Relaxed crystal structures

Bi2OCl2F2 (P21/m), relaxed in r2SCAN+rVV10:
{"group": "P2_1/m", "cell": {"a": 9.527, "b": 3.885, "c": 7.095, "beta": 108.79}, "sites": [["Bi", "2e", 0.1232, 0.75, 0.2152], ["Bi", "2e", 0.3131, 0.25, 0.8941], ["O", "2e", 0.1143, 0.25, 0.0316], ["F", "2e", 0.3209, 0.75, 0.1052], ["F", "2e", 0.4602, 0.75, 0.8578], ["Cl", "2e", 0.0994, 0.75, 0.6784], ["Cl", "2e", 0.3216, 0.25, 0.4829]]}

Bi2(PO4)Cl3 (P21/m), relaxed in r2SCAN+rVV10:
{"group": "P2_1/m", "cell": {"a": 4.578, "b": 7.032, "c": 12.143, "beta": 98.96}, "sites": [["Bi", "2e", 0.3418, 0.75, 0.1383], ["Bi", "2e", 0.4734, 0.25, 0.325], ["P", "2e", 0.185, 0.25, 0.0538], ["O", "2e", 0.2525, 0.25, 0.9315], ["O", "2e", 0.8424, 0.25, 0.0343], ["O", "4f", 0.308, 0.076, 0.1209], ["Cl", "4f", 0.869, 0.9986, 0.3084], ["Cl", "2e", 0.5763, 0.25, 0.5329]]}

Bi2OClF3 (C2/m), relaxed in r2SCAN:
{"group": "C2/m", "cell": {"a": 13.25, "b": 5.34, "c": 7.307, "beta": 114.69}, "sites": [["Bi", "4i", 0.8845, 0, 0.0993], ["Bi", "4i", 0.1019, 0.5, 0.2584], ["O", "4g", 0, 0.2457, 0], ["F", "8j", 0.2187, 0.2518, 0.1468], ["F", "4i", 0.9377, 0.5, 0.2595], ["Cl", "4i", 0.115, 0, 0.4435]]}

Bi2OClF3 (P-1), relaxed in r2SCAN+rVV10:
{"group": "P-1", "cell": {"a": 7.108, "b": 5.367, "c": 7.066, "alpha": 91.14, "beta": 111.52, "gamma": 112.57}, "sites": [["Bi", "2i", 0.7677, 0.9046, 0.1045], ["Bi", "2i", 0.2041, 0.5957, 0.2641], ["O", "2i", -0.0008, 0.2482, -0.008], ["F", "2i", 0.4379, 0.4623, 0.1546], ["F", "2i", 0.4394, 0.9562, 0.1497], ["F", "2i", 0.8704, 0.3863, 0.2702], ["Cl", "2i", 0.2312, 0.1174, 0.4467]]}

Bi3O2Cl2F3 (P-1), relaxed in r2SCAN+rVV10:
{"group": "P-1", "cell": {"a": 9.172, "b": 5.437, "c": 7.276, "alpha": 90.39, "beta": 107.95, "gamma": 89.9}, "sites": [["Bi", "2i", 0.6954, 0.2886, 0.0836], ["Bi", "2i", 0.9939, 0.749, 0.1732], ["Bi", "2i", 0.3134, 0.2253, 0.2813], ["O", "2i", 0.1572, 0.0032, 0.0528], ["O", "2i", 0.1576, 0.5026, 0.0606], ["F", "2i", 0.4569, 0.9898, 0.1596], ["F", "2i", 0.457, 0.4759, 0.1495], ["F", "2i", 0.749, 0.6702, 0.2167], ["Cl", "2i", 0.0098, 0.2482, 0.3601], ["Cl", "2i", 0.3249, 0.7577, 0.4799]]}

Bi2OCl2F2 (C2/m), relaxed in r2SCAN:
{"group": "C2/m", "cell": {"a": 13.94, "b": 5.405, "c": 8.652, "beta": 120.76}, "sites": [["Bi", "4i", 0.1005, 0, 0.9123], ["Bi", "4i", 0.3755, 0, 0.7698], ["O", "4g", 0, 0.2451, 0], ["Cl", "4i", 0.1358, 0, 0.3997], ["Cl", "4i", 0.4452, 0, 0.2724], ["F", "8j", 0.2182, 0.2537, 0.1304]]}

Bi2OCl2F2 (C2/m), relaxed in r2SCAN+rVV10:
{"group": "C2/m", "cell": {"a": 13.713, "b": 5.422, "c": 7.368, "beta": 113.68}, "sites": [["Bi", "4i", 0.1088, 0, 0.8997], ["Bi", "4i", 0.3934, 0, 0.7486], ["O", "4g", 0, 0.2472, 0], ["Cl", "4i", 0.1138, 0, 0.4333], ["Cl", "4i", 0.4141, 0, 0.2793], ["F", "8j", 0.2094, 0.2553, 0.1423]]}

Bi2OCl2F2 (C2/m), relaxed in r2SCAN+rVV10:
{"group": "C2/m", "cell": {"a": 15.399, "b": 5.392, "c": 6.962, "beta": 109.7}, "sites": [["Bi", "4i", 0.0547, 0, 0.2849], ["Bi", "4i", 0.1136, 0.5, 0.9578], ["O", "4g", 0, 0.2454, 0], ["Cl", "4i", 0.1994, 0, 0.1018], ["Cl", "4i", 0.1525, 0.5, 0.3764], ["F", "8j", 0.0596, 0.2387, 0.6855]]}

Bi2OCl2F2 (P-1), relaxed in r2SCAN+rVV10:
{"group": "P-1", "cell": {"a": 8.235, "b": 5.41, "c": 7.027, "alpha": 80.85, "beta": 112.14, "gamma": 109.8}, "sites": [["Bi", "2i", 0.1105, -0.0123, 0.2912], ["Bi", "2i", 0.2254, 0.6248, 0.9643], ["O", "2i", -0.0006, 0.2458, 0.0052], ["Cl", "2i", 0.3987, 0.1866, 0.1018], ["Cl", "2i", 0.305, 0.5947, 0.3816], ["F", "2i", 0.1166, 0.8897, 0.6698], ["F", "2i", 0.107, 0.3713, 0.6879]]}

Bi2OCl3F (P-1), relaxed in r2SCAN:
{"group": "P-1", "cell": {"a": 8.064, "b": 5.607, "c": 7.786, "alpha": 98.57, "beta": 104.84, "gamma": 108.16}, "sites": [["Bi", "2i", 0.0901, 0.1187, 0.2614], ["Bi", "2i", 0.2368, 0.6206, 0.9965], ["O", "2i", 0.0027, 0.251, -0.0095], ["Cl", "2i", 0.3988, 0.1828, 0.1216], ["Cl", "2i", 0.2804, 0.6797, 0.3608], ["Cl", "2i", 0.1947, 0.2396, 0.6719], ["F", "2i", 0.1253, 0.7251, 0.734]]}

Bi2O(SO4)Cl2 (C2/c), relaxed in r2SCAN:
{"group": "C2/c", "cell": {"a": 9.067, "b": 16.192, "c": 5.501, "beta": 119.76}, "sites": [["Bi", "8f", 0.1666, 0.0843, 0.1498], ["S", "4e", 0.5, 0.0772, 0.75], ["O", "4e", 0, 0.0003, 0.25], ["O", "8f", 0.4888, 0.125, 0.5179], ["O", "8f", 0.3437, 0.022, 0.6184], ["Cl", "8f", 0.8724, 0.1714, 0.8977]]}
